Relaxed surfaces of Ta3Cr3C (Fd-3m)

Miller indices refer to the conventional cell with roughly a = 11.4 Å. A slab's termination, or an adsorbate's site, needn't be the most stable one. Unless it was free, the lattice is the bulk crystal's, which may come from another functional.

A (111) slab (8 C, 24 Cr and 24 Ta atoms), relaxed in r2SCAN with the first 21 atoms held:
56
Lattice="8.0982 0 0 -4.0491 7.0133 0 0 0 26.6111" pbc="T T F"
Cr 0 0 11.201
Cr 4.049 0 11.201
Cr -2.025 3.507 11.201
C 2.025 3.507 11.201
Cr 6.074 1.169 11.938
Ta 0.467 2.607 12.409
Ta 3.582 2.607 12.409
Ta 2.025 5.305 12.409
Cr 2.025 0.305 12.549
Cr -0.749 5.108 12.549
Cr 4.798 5.108 12.549
Ta 4.516 0.27 14.062
Ta 7.631 0.27 14.062
Ta 6.074 2.968 14.062
C 0 2.338 14.508
C 4.049 2.338 14.508
Cr -2.025 5.844 14.508
C 2.025 5.844 14.508
Ta 2.025 1.708 14.953
Ta 0.467 4.406 14.953
Ta 3.582 4.406 14.953
C 2.025 1.111 7.725
Ta 0.513 2.634 7.676
Ta 3.536 2.634 7.676
C -0.05 4.705 7.725
C 4.1 4.705 7.725
Ta 2.025 5.252 7.676
Cr 6.074 1.169 8.056
Ta -2.025 4.104 8.381
Ta -3.532 6.715 8.381
Ta -0.518 6.715 8.381
Cr -0.742 1.909 9.796
Cr 4.791 1.909 9.796
Cr 2.025 6.701 9.796
Ta 2.025 1.683 10.036
Ta 0.445 4.419 10.036
Ta 3.604 4.419 10.036
Cr -2.025 5.844 10.441
Cr -2.025 4.395 16.463
Cr -3.28 6.569 16.463
Cr -0.769 6.569 16.463
Ta -0.487 2.056 16.596
Ta 4.536 2.056 16.596
Ta 2.025 6.407 16.596
Cr 2.025 3.507 17.024
Cr 2.025 1.203 17.861
C 6.074 1.169 17.932
Cr 0.03 4.658 17.861
Cr 4.019 4.658 17.861
Cr -2.025 5.844 18.565
Ta 4.446 0.229 18.928
Ta 7.701 0.229 18.928
Ta 6.074 3.048 18.928
Cr 0.717 2.751 19.009
Cr 3.333 2.751 19.009
Cr 2.025 5.017 19.009

A (110) slab (12 C, 36 Cr and 36 Ta atoms), relaxed in r2SCAN with the first 28 atoms held:
84
Lattice="8.0982 0 0 0 11.4527 0 0 0 25.7714" pbc="T T F"
Cr 0 0 11.499
Cr 4.049 0 11.499
Ta 6.074 2.092 11.499
Cr 0.749 2.334 11.499
Cr 3.301 2.334 11.499
Ta 2.025 4.955 11.499
C 0 5.726 11.499
C 4.049 5.726 11.499
Ta 6.074 6.498 11.499
Cr 4.798 9.119 11.499
Cr 7.35 9.119 11.499
Ta 2.025 9.361 11.499
Cr 2.025 0.529 12.775
Cr 6.074 10.923 12.775
Ta 4.516 4.295 13.057
Ta 7.631 4.295 13.057
Ta 0.467 7.158 13.057
Ta 3.582 7.158 13.057
Cr 2.025 2.863 13.524
C 6.074 2.863 13.524
C 2.025 8.589 13.524
Cr 6.074 8.589 13.524
Ta 4.516 1.432 13.991
Ta 7.631 1.432 13.991
Ta 0.467 10.021 13.991
Ta 3.582 10.021 13.991
Cr 2.025 5.197 14.272
Cr 6.074 6.256 14.272
C 0 0 7.443
C 4.049 0 7.443
Ta 2.025 0.712 7.585
Cr 0.778 3.578 7.584
Cr 3.271 3.578 7.584
Ta 6.074 3.84 7.555
Cr 0 5.726 7.576
Cr 4.049 5.726 7.576
Ta 2.025 7.613 7.555
Cr 4.828 7.875 7.584
Cr 7.32 7.875 7.584
Ta 6.074 10.74 7.585
Cr 2.025 5.232 8.739
Cr 6.074 6.221 8.739
Ta 4.504 1.446 8.976
Ta 7.643 1.446 8.976
Ta 0.455 10.007 8.976
Ta 3.594 10.007 8.976
C 6.074 2.869 9.443
C 2.025 8.584 9.443
Cr 2.025 2.877 9.519
Cr 6.074 8.575 9.519
Ta 4.512 4.286 9.971
Ta 7.635 4.286 9.971
Ta 0.463 7.166 9.971
Ta 3.586 7.166 9.971
Cr 2.025 0.538 10.18
Cr 6.074 10.915 10.18
Ta 2.025 0.787 15.517
Ta 6.074 3.641 15.527
Cr 0 5.726 15.5
Cr 4.049 5.726 15.5
Ta 2.025 7.811 15.527
Ta 6.074 10.666 15.517
C 0 0 15.556
C 4.049 0 15.556
Cr 0.743 3.417 15.584
Cr 3.307 3.417 15.584
Cr 4.792 8.035 15.584
Cr 7.356 8.035 15.584
Cr 2.025 5.194 16.955
Cr 6.074 6.258 16.955
Ta 4.57 1.431 17.08
Ta 7.577 1.431 17.08
Ta 0.521 10.021 17.08
Ta 3.528 10.021 17.08
Cr 2.025 2.59 17.629
Cr 6.074 8.863 17.629
C 6.074 2.843 17.799
Ta 4.456 4.279 17.834
Ta 7.691 4.279 17.834
Ta 0.407 7.173 17.834
Ta 3.642 7.173 17.834
C 2.025 8.61 17.799
Cr 2.025 0.846 18.229
Cr 6.074 10.607 18.229

A (331) slab (16 C, 48 Cr and 48 Ta atoms), relaxed in r2SCAN with the first 43 atoms held:
112
Lattice="8.0982 0 0 4.0491 17.6497 0 0 0 25.4142" pbc="T T F"
Cr 10.123 13.228 10.811
C 4.049 0.929 10.86
C 8.098 0.929 10.86
Cr 2.025 6.28 10.91
Cr 6.074 9.754 10.86
C 10.123 9.754 10.86
Ta 6.074 0.178 11.037
Cr 6.074 12.197 11.053
Ta 3.582 8.467 11.643
Ta 8.565 8.467 11.643
Cr 8.847 15.277 11.639
Cr 11.399 15.277 11.639
Ta 6.074 15.041 11.694
Ta 4.516 2.68 12.048
Ta 7.631 2.68 12.048
Cr 2.025 4.18 12.174
C 6.074 4.18 12.174
Cr 4.049 13.005 12.174
Cr 8.098 13.005 12.174
Ta 4.516 5.681 12.3
Ta 7.631 5.681 12.3
Cr 4.798 10.733 12.709
Cr 7.35 10.733 12.709
Ta 10.123 10.969 12.654
Ta 4.516 17.543 12.705
Ta 7.631 17.543 12.705
Ta 6.074 8.182 13.311
Cr 10.123 13.813 13.294
Cr 2.025 2.08 13.438
C 4.049 7.431 13.488
C 8.098 7.431 13.488
Cr 6.074 12.783 13.537
C 6.074 16.256 13.488
Cr 10.123 16.256 13.488
Cr 6.074 1.05 13.681
Ta 2.025 6.681 13.665
Ta 6.074 3.894 14.321
Cr 3.301 4.129 14.266
Cr 8.847 4.129 14.266
Ta 4.516 14.97 14.27
Ta 7.631 14.97 14.27
Ta 3.582 9.182 14.675
Ta 8.565 9.182 14.675
Ta 4.463 4.575 7.672
Ta 7.685 4.575 7.672
C 6.074 3.216 8.047
Cr 2.025 1.188 8.069
Cr 2.025 3.064 8.249
Cr 6.074 6.556 8.239
C 4.071 12.18 8.247
C 8.077 12.18 8.247
Ta 10.123 12.808 8.321
Cr 2.025 5.691 8.434
Cr 10.123 17.103 8.411
Ta 6.074 11.46 8.51
Cr 5.022 8.807 8.999
Cr 7.125 8.807 8.999
Ta 4.559 1.999 9.056
Ta 7.589 1.999 9.056
Ta 2.025 8.397 9.17
C 6.074 15.362 9.355
Cr 4.02 6.518 9.52
Cr 8.127 6.518 9.52
Ta 4.536 13.849 9.507
Ta 7.611 13.849 9.507
Cr 10.123 15.527 9.492
Ta 4.543 16.847 9.692
Ta 7.604 16.847 9.692
Cr 3.301 4.238 10.082
Cr 8.847 4.238 10.082
Ta 6.074 4.487 10.064
Ta 3.594 11.057 10.069
Ta 8.553 11.057 10.069
Ta 2.025 1.686 10.712
Cr 6.074 7.27 10.666
Cr 6.074 10.672 14.685
Cr 4.058 1.889 14.781
Cr 8.09 1.889 14.781
C 10.123 10.709 14.918
Ta 3.589 12.206 14.932
Ta 8.558 12.206 14.932
Ta 6.074 17.524 15.234
Ta 4.537 6.374 15.293
Ta 7.61 6.374 15.293
Cr 8.853 17.209 15.353
Cr 11.393 17.209 15.353
Ta 10.123 14.636 15.872
Cr 2.025 2.673 16.035
Cr 2.025 5.122 16.103
Cr 6.074 8.526 16.085
C 6.074 5.049 16.199
Ta 6.074 13.191 16.241
Cr 6.074 1.617 16.26
Cr 2.025 7.552 16.306
C 4.007 13.867 16.281
C 8.141 13.867 16.281
Ta 4.374 3.862 16.791
Ta 7.773 3.862 16.791
Cr 5.075 10.601 16.846
Cr 7.073 10.601 16.846
Ta 10.123 9.889 16.982
Ta 4.617 15.734 17.084
Ta 7.531 15.734 17.084
Cr 10.123 17.251 17.209
Ta 0.441 1.021 17.358
Ta 3.608 1.021 17.358
Cr 4.148 8.229 17.394
Cr 7.999 8.229 17.394
C 6.074 17.248 17.648
Cr 3.365 6.446 17.816
Ta 6.074 6.391 17.795
Cr 8.782 6.446 17.816

A (311) slab (12 C, 36 Cr and 36 Ta atoms), relaxed in r2SCAN with the first 35 atoms held:
84
Lattice="8.0982 0 0 -4.0491 13.4294 0 0 0 25.092" pbc="T T F"
Ta 0.467 2.864 10.736
Ta 3.582 2.864 10.736
Cr -2.025 12.05 10.903
Cr 0 0 10.968
Cr 4.049 0 10.968
Cr 6.074 1.38 11.034
Cr -2.025 6.715 10.968
C 2.025 6.715 10.968
Ta 0.467 10.565 11.201
Ta 3.582 10.565 11.201
Cr 2.025 0.928 11.991
Ta 6.074 3.991 11.997
Ta 0.467 5.682 12.064
Ta 3.582 5.682 12.064
Cr -0.749 8.32 12.31
Cr 4.798 8.32 12.31
Ta 2.025 8.217 12.529
C 0 3.663 12.695
C 4.049 3.663 12.695
Cr -2.025 10.377 12.695
C 2.025 10.377 12.695
Ta 2.025 12.537 12.86
Cr -3.301 12.434 13.079
Cr -0.749 12.434 13.079
Ta -0.467 1.643 13.326
Ta 4.516 1.643 13.326
Ta 2.025 3.334 13.393
Cr 6.074 6.397 13.399
Ta 0.467 10.189 14.189
Ta 3.582 10.189 14.189
Cr 2.025 0.61 14.422
C 6.074 0.61 14.422
Cr 2.025 5.945 14.356
Cr 0 7.325 14.422
Cr 4.049 7.325 14.422
Cr 6.074 4.58 7.479
C -2.025 12.676 7.679
Cr -0.115 5.863 7.768
Cr 4.164 5.863 7.768
Cr 2.025 7.134 7.806
Cr 2.025 12.852 7.755
Ta 0.243 3.244 7.911
Ta 3.806 3.244 7.911
Ta -0.454 11.817 8.636
Ta 4.503 11.817 8.636
Cr -2.025 6.962 8.733
Ta 2.025 10.102 8.702
Cr 4.748 0.932 8.926
Cr 7.399 0.932 8.926
Ta 2.025 0.849 9.018
C 2.025 3.045 9.069
C -0.056 9.742 9.064
C 4.105 9.742 9.064
Cr 6.074 2.902 9.29
Ta 2.025 5.195 9.401
Cr -0.746 5.071 9.671
Cr 4.795 5.071 9.671
Ta 0.474 7.777 9.801
Ta 3.575 7.777 9.801
Ta -2.025 9.51 9.931
Cr 2.025 12.448 9.898
Cr -2.025 8.741 14.503
Ta -0.505 4.478 14.635
Ta 4.554 4.478 14.635
Ta -2.025 11.324 15.451
Ta 0.443 12.986 15.478
Ta 3.606 12.986 15.478
Cr 2.025 8.227 15.619
Ta 6.074 2.191 15.871
Cr 0.735 2.29 15.855
Cr 3.314 2.29 15.855
Cr 2.025 4.398 16.014
Ta 6.074 6.475 16.238
C -0.067 11.031 16.322
C 4.116 11.031 16.322
C 6.074 4.314 16.394
Cr 0.747 6.454 16.537
Cr 3.302 6.454 16.537
Cr 2.025 0.642 16.606
Ta -0.528 8.968 16.633
Ta 4.577 8.968 16.633
Ta 2.025 10.665 16.576
Ta -0.144 4.144 17.363
Ta 4.194 4.144 17.363
